Relaxed structures: 4H SiC(11-20) on P63mc AlN(11-20)

1 cell of SiC(11-20) on 2 of AlN(11-20), with [1-100] along [1-100]; the film is strained by +0.9% and −1.2% in the plane and +0.0% along its normal. The learned potential PET-MAD placed the film on the substrate, for up to three pairs of terminations. DFT then relaxed up to 6 Å on each side of the interface, with the rest of the substrate held and the rest of the film rigid, and the same atoms of each slab alone.

The strained slab of 4H SiC(11-20) alone (48 C and 48 Si atoms), relaxed in r2SCAN+rVV10:
96
Lattice="0 5.3721 0 -9.9436 0 0 0 0 30.24" pbc="T T F"
C -9.203 4.037 6.632
C -4.232 4.022 6.633
C -1.722 0.419 6.73
C -6.693 2.266 6.73
Si -9.939 0.254 6.918
Si -4.967 2.432 6.917
Si -7.469 3.854 6.865
Si -2.498 4.203 6.864
Si -9.841 3.137 8.128
Si -4.869 4.922 8.129
Si -7.348 1.333 8.169
C -4.241 1.323 8.195
C -9.212 1.364 8.195
Si -2.376 1.352 8.169
C -1.767 3.122 8.178
C -6.739 4.936 8.178
C -1.786 0.456 9.747
C -6.758 2.23 9.746
C -9.241 4.023 9.727
Si -7.367 4.018 9.746
C -4.268 4.035 9.727
Si -2.395 4.04 9.746
Si -9.852 0.443 9.752
Si -4.88 2.243 9.752
C -9.232 1.346 11.28
Si -7.361 1.345 11.278
C -4.261 1.34 11.279
Si -2.389 1.342 11.278
Si -9.848 3.134 11.269
C -1.783 3.129 11.273
C -6.755 4.93 11.273
Si -4.876 4.925 11.268
Si -9.85 0.443 12.813
C -1.786 0.44 12.814
C -6.758 2.245 12.814
Si -4.878 2.244 12.813
C -9.235 4.029 12.814
Si -7.361 4.033 12.813
C -4.263 4.03 12.813
Si -2.39 4.027 12.813
C -9.235 1.343 14.351
Si -7.361 1.347 14.351
C -4.263 1.344 14.351
Si -2.39 1.341 14.351
Si -9.85 3.129 14.351
C -1.786 3.126 14.351
C -6.758 4.931 14.351
Si -4.878 4.93 14.351
Si -9.85 0.443 15.889
C -1.786 0.44 15.889
C -6.758 2.245 15.889
Si -4.878 2.244 15.889
C -9.235 4.029 15.889
Si -7.361 4.033 15.889
C -4.263 4.03 15.889
Si -2.39 4.027 15.889
C -9.235 1.343 17.427
Si -7.361 1.347 17.426
C -4.263 1.344 17.426
Si -2.39 1.341 17.426
Si -9.85 3.129 17.426
C -1.786 3.126 17.427
C -6.758 4.931 17.427
Si -4.878 4.93 17.426
Si -9.849 0.446 18.966
C -1.784 0.442 18.962
C -6.755 2.245 18.962
Si -4.877 2.241 18.966
C -9.232 4.033 18.958
Si -7.359 4.03 18.961
C -4.261 4.027 18.959
Si -2.389 4.029 18.96
C -9.235 1.342 20.508
Si -7.359 1.336 20.485
C -4.265 1.348 20.51
Si -2.388 1.353 20.483
Si -9.852 3.132 20.478
C -1.787 3.143 20.496
C -6.759 4.919 20.496
Si -4.88 4.929 20.478
C -4.243 4.011 22.045
C -9.214 4.054 22.044
C -1.764 0.44 22.05
Si -9.843 0.45 22.095
C -6.739 2.249 22.052
Si -4.874 2.242 22.092
Si -7.353 4.013 22.07
Si -2.381 4.048 22.068
Si -7.478 1.149 23.343
Si -2.506 1.54 23.342
Si -0.005 2.935 23.31
Si -4.978 5.13 23.312
C -1.73 3.118 23.505
C -6.701 4.941 23.509
C -4.231 1.331 23.583
C -9.202 1.362 23.584
